Relaxed surfaces of Rb2Ir2Pt2As2SiGe (C2)

Miller indices refer to the conventional cell with roughly a = 5.6 Å, b = 14.0 Å, c = 5.6 Å, beta = 90.1°. A slab's termination, or an adsorbate's site, needn't be the most stable one. Unless it was free, the lattice is the bulk crystal's, which may come from another functional.

A (010) slab (4 As, 2 Ge, 4 Ir, 4 Pt, 4 Rb and 2 Si atoms), relaxed in PBEsol with the first 6 atoms held:
20
Lattice="5.6394 0 0 0.0064 5.6377 0 0 0 29.9334" pbc="T T F"
Si 0 0 12.777
Ge 2.823 2.819 12.942
Rb 2.82 0 14.964
Rb 0.003 2.819 14.97
As 0 0 17.035
As 2.823 2.819 17.035
Rb 0 0 8.246
As 2.82 0 10.013
As 0.003 2.819 10.014
Ir 1.407 1.405 11.456
Pt 4.231 1.409 11.474
Pt 1.415 4.228 11.474
Ir 4.238 4.233 11.456
Pt 1.409 1.409 18.486
Ir 4.236 1.413 18.464
Ir 1.41 4.225 18.464
Pt 4.237 4.228 18.486
Si 0.003 2.819 19.801
Ge 2.82 0 19.965
Rb 2.823 2.819 21.73

A (010) slab (4 As, 2 Ge, 4 Ir, 4 Pt, 4 Rb and 2 Si atoms), relaxed in PBEsol with the first 8 atoms held:
20
Lattice="5.6394 0 0 0.0064 5.6377 0 0 0 27.874" pbc="T T F"
Rb 0 0 12.904
Rb 2.823 2.819 12.899
As 2.82 0 14.97
As 0.003 2.819 14.97
Ir 1.407 1.406 16.406
Pt 4.232 1.408 16.429
Pt 1.414 4.229 16.429
Ir 4.238 4.232 16.406
As 0 0 7.929
As 2.823 2.819 7.929
Pt 1.407 1.414 9.388
Ir 4.237 1.415 9.371
Ir 1.409 4.223 9.371
Pt 4.239 4.224 9.388
Si 0.003 2.819 10.697
Ge 2.82 0 10.84
Si 0 0 17.741
Ge 2.823 2.819 17.905
Rb 2.82 0 19.723
Rb 0.003 2.819 19.722
